Relaxed point defects in RuSiMg (P4/nmm)

Each is one defect in a periodic cell, named by the atoms that it adds and removes. Nearby atoms may have rearranged, and its site needn't be the most stable one. Unless it was free, the lattice is the bulk crystal's, which may come from another functional.

One Mg vacancy (Mg15Ru16Si16), relaxed in r2SCAN:
47
Lattice="0 8.2451 -5.8801 8.2451 0 -5.8801 0 -8.2451 -5.8801" pbc="T T T"
Mg 7.212 -1.033 -15.73
Mg 5.181 1.031 -13.677
Si 7.209 -5.148 -12.951
Si 3.097 -1.036 -12.951
Si 7.215 -1.03 -12.974
Si 7.215 3.091 -12.974
Ru 7.207 -3.09 -11.765
Ru 5.155 -1.038 -11.765
Ru 3.103 1.031 -11.757
Ru 7.227 1.031 -11.796
Ru 5.155 3.099 -11.765
Ru 7.207 5.151 -11.765
Si 1.031 1.031 -10.718
Si 5.153 -3.092 -10.554
Si 5.191 1.031 -10.572
Si 5.153 5.153 -10.554
Mg 3.077 -5.168 -9.87
Mg 7.229 -1.016 -9.87
Mg 7.229 3.077 -9.87
Mg 7.212 -5.151 -9.85
Mg 3.095 -1.033 -9.85
Mg 3.095 3.095 -9.85
Mg 1.031 -3.064 -7.796
Mg 5.153 -3.092 -7.798
Mg 5.126 1.031 -7.796
Mg 1.031 5.126 -7.796
Mg 5.153 5.153 -7.798
Si 3.097 -5.148 -7.071
Si 3.091 -1.03 -7.094
Si 7.209 -1.036 -7.071
Si 3.091 3.091 -7.094
Ru 1.031 -5.143 -5.877
Ru 3.099 -3.09 -5.885
Ru 1.031 -1.018 -5.916
Ru 5.151 -1.038 -5.885
Ru 3.079 1.031 -5.916
Ru 7.204 1.031 -5.877
Ru 1.031 3.079 -5.916
Ru 5.151 3.099 -5.885
Ru 3.099 5.151 -5.885
Ru 1.031 7.204 -5.877
Si 1.031 -3.054 -4.692
Si 1.031 1.031 -4.719
Si 5.115 1.031 -4.692
Si 1.031 5.115 -4.692
Mg 3.077 -1.016 -3.99
Mg 1.031 1.031 -1.924

One Ru vacancy (Mg16Ru15Si16), relaxed in r2SCAN:
47
Lattice="0 8.2451 -5.8801 8.2451 0 -5.8801 0 -8.2451 -5.8801" pbc="T T T"
Mg 7.182 -1.036 -15.724
Mg 5.095 1.031 -13.634
Si 7.207 -5.155 -12.967
Si 7.222 -1.028 -12.967
Si 7.222 3.09 -12.967
Si 3.092 -1.053 -12.937
Ru 7.22 -7.214 -11.76
Ru 3.092 -3.087 -11.76
Ru 7.214 -3.092 -11.76
Ru 1.049 -1.012 -11.76
Ru 5.135 -1.012 -11.76
Ru 7.209 1.031 -11.76
Ru 5.135 3.074 -11.76
Ru 7.214 5.153 -11.76
Si 5.151 -3.099 -10.553
Si 1.008 1.031 -10.584
Si 5.175 1.031 -10.584
Si 5.151 5.161 -10.553
Mg 3.092 -0.973 -9.887
Mg 3.092 3.034 -9.887
Mg 3.092 -5.184 -9.846
Mg 7.182 -5.148 -9.844
Mg 7.247 -1.036 -9.844
Mg 7.247 3.098 -9.844
Mg 1.025 -3.06 -7.796
Mg 5.159 -3.06 -7.796
Mg 1.061 1.031 -7.794
Mg 5.122 1.031 -7.794
Mg 1.025 5.121 -7.796
Mg 5.159 5.121 -7.796
Si 3.092 -5.131 -7.057
Si 3.092 -1.025 -7.085
Si 7.207 -1.028 -7.087
Si 3.092 3.087 -7.085
Ru 1.049 -5.171 -5.88
Ru 3.092 -3.097 -5.88
Ru 1.033 -1.029 -5.88
Ru 5.151 -1.029 -5.88
Ru 3.092 1.031 -5.88
Ru 1.033 3.09 -5.88
Ru 5.151 3.09 -5.88
Si 1.033 -3.085 -4.673
Si 1.036 1.031 -4.675
Si 5.148 1.031 -4.675
Si 1.033 5.146 -4.673
Mg 3.092 -1 -3.966
Mg 1.089 1.031 -1.874

One Si vacancy (Mg16Ru16Si15), relaxed in r2SCAN:
47
Lattice="0 8.2451 -5.8801 8.2451 0 -5.8801 0 -8.2451 -5.8801" pbc="T T T"
Mg 7.122 -1.123 -15.726
Mg 5.114 1.031 -13.643
Si 7.222 -1.022 -12.971
Si 7.222 3.084 -12.971
Si 7.24 -5.179 -12.875
Si 3.065 -1.004 -12.875
Ru 7.209 -3.074 -11.758
Ru 5.17 -1.036 -11.758
Ru 7.231 1.031 -11.79
Ru 5.17 3.097 -11.758
Ru 7.209 5.136 -11.758
Ru 7.184 -7.214 -11.661
Ru 1.03 -1.06 -11.661
Ru 3.121 1.031 -11.661
Si 5.153 -3.092 -10.546
Si 5.208 1.031 -10.547
Si 5.153 5.153 -10.546
Mg 1.03 1.031 -9.993
Mg 3.066 -5.179 -9.833
Mg 7.122 -5.061 -9.846
Mg 3.184 -1.123 -9.846
Mg 7.24 -1.005 -9.833
Mg 7.24 3.066 -9.833
Mg 3.184 3.185 -9.846
Mg 1.03 -3.131 -7.763
Mg 5.153 -3.092 -7.775
Mg 5.192 1.031 -7.763
Mg 1.03 5.192 -7.763
Mg 5.153 5.153 -7.775
Si 3.083 -1.022 -7.09
Si 3.083 3.084 -7.09
Si 3.065 -5.179 -6.995
Si 7.24 -1.004 -6.995
Ru 3.097 -3.074 -5.878
Ru 1.03 -1.013 -5.91
Ru 5.135 -1.036 -5.878
Ru 3.074 1.031 -5.91
Ru 1.03 3.075 -5.91
Ru 5.135 3.097 -5.878
Ru 3.097 5.136 -5.878
Ru 1.03 -5.123 -5.781
Si 1.03 -3.037 -4.667
Si 1.03 1.031 -4.692
Si 5.098 1.031 -4.667
Si 1.03 5.099 -4.667
Mg 3.066 -1.005 -3.953
Mg 1.03 1.031 -1.783
